Relaxed crystal structures

PtCrO4 (I41md), relaxed in r2SCAN:
{"group": "I4_1md", "cell": {"a": 6.335, "c": 6.085}, "sites": [["Pt", "4a", 0, 0, 0], ["Cr", "4a", 0, 0, 0.4927], ["O", "8b", 0, 0.303, 0.5043], ["O", "8b", 0, 0.3096, 0.99]]}

CoPtO4 (Fdd2), relaxed in r2SCAN:
{"group": "Fdd2", "cell": {"a": 8.599, "b": 8.99, "c": 5.99}, "sites": [["Co", "8a", 0, 0, 0], ["Pt", "8a", 0, 0, 0.4966], ["O", "16b", 0.1105, 0.0799, 0.7578], ["O", "16b", 0.1117, 0.0855, 0.2383]]}

CoRhO4 (Fdd2), relaxed in r2SCAN:
{"group": "Fdd2", "cell": {"a": 8.545, "b": 8.956, "c": 5.915}, "sites": [["Co", "8a", 0, 0, 0], ["Rh", "8a", 0, 0, 0.5005], ["O", "16b", 0.1091, 0.083, 0.7595], ["O", "16b", 0.1103, 0.088, 0.2414]]}

RhGeO4 (I41md), relaxed in r2SCAN:
{"group": "I4_1md", "cell": {"a": 6.287, "c": 5.997}, "sites": [["Rh", "4a", 0, 0, 0], ["Ge", "4a", 0, 0, 0.4975], ["O", "8b", 0, 0.3038, 0.513], ["O", "8b", 0, 0.3075, 0.9923]]}

CoPdO4 (Fdd2), relaxed in r2SCAN:
{"group": "Fdd2", "cell": {"a": 8.453, "b": 9.028, "c": 5.927}, "sites": [["Co", "8a", 0, 0, 0], ["Pd", "8a", 0, 0, 0.5013], ["O", "16b", 0.12, 0.0712, 0.7618], ["O", "16b", 0.1155, 0.0857, 0.2395]]}

CoRhO4 (P2/m), relaxed in r2SCAN:
{"group": "P2/m", "cell": {"a": 4.289, "b": 2.961, "c": 4.45, "beta": 89.82}, "sites": [["Co", "1a", 0, 0, 0], ["Rh", "1h", 0.5, 0.5, 0.5], ["O", "2m", 0.2736, 0, 0.3159], ["O", "2n", 0.2082, 0.5, 0.8331]]}

CaTcO4 (I41/a), relaxed in r2SCAN:
{"group": "I4_1/a", "origin": 2, "cell": {"a": 5.207, "c": 11.465}, "sites": [["Ca", "4b", 0, 0.25, 0.625], ["Tc", "4a", 0, 0.25, 0.125], ["O", "16f", 0.1525, 0.0006, 0.2041]]}

PbTcO4 (I41/a), relaxed in r2SCAN:
{"group": "I4_1/a", "origin": 2, "cell": {"a": 5.435, "c": 12.111}, "sites": [["Pb", "4b", 0, 0.25, 0.625], ["Tc", "4a", 0, 0.25, 0.125], ["O", "16f", 0.1389, 0.0103, 0.2019]]}

YMoO4 (I41/a), relaxed in r2SCAN:
{"group": "I4_1/a", "origin": 2, "cell": {"a": 5.191, "c": 11.054}, "sites": [["Y", "4b", 0, 0.25, 0.625], ["Mo", "4a", 0, 0.25, 0.125], ["O", "16f", 0.1711, 0.9927, 0.2078]]}

LaMoO4 (I41/a), relaxed in r2SCAN:
{"group": "I4_1/a", "origin": 2, "cell": {"a": 5.411, "c": 11.67}, "sites": [["La", "4b", 0, 0.25, 0.625], ["Mo", "4a", 0, 0.25, 0.125], ["O", "16f", 0.1541, -0.0026, 0.2028]]}

PtRhO4 (I41md), relaxed in r2SCAN:
{"group": "I4_1md", "cell": {"a": 6.384, "c": 6.257}, "sites": [["Rh", "4a", 0, 0, 0], ["Pt", "4a", 0, 0, 0.5044], ["O", "8b", 0, 0.3088, 0.5018], ["O", "8b", 0, 0.3062, 0.0031]]}
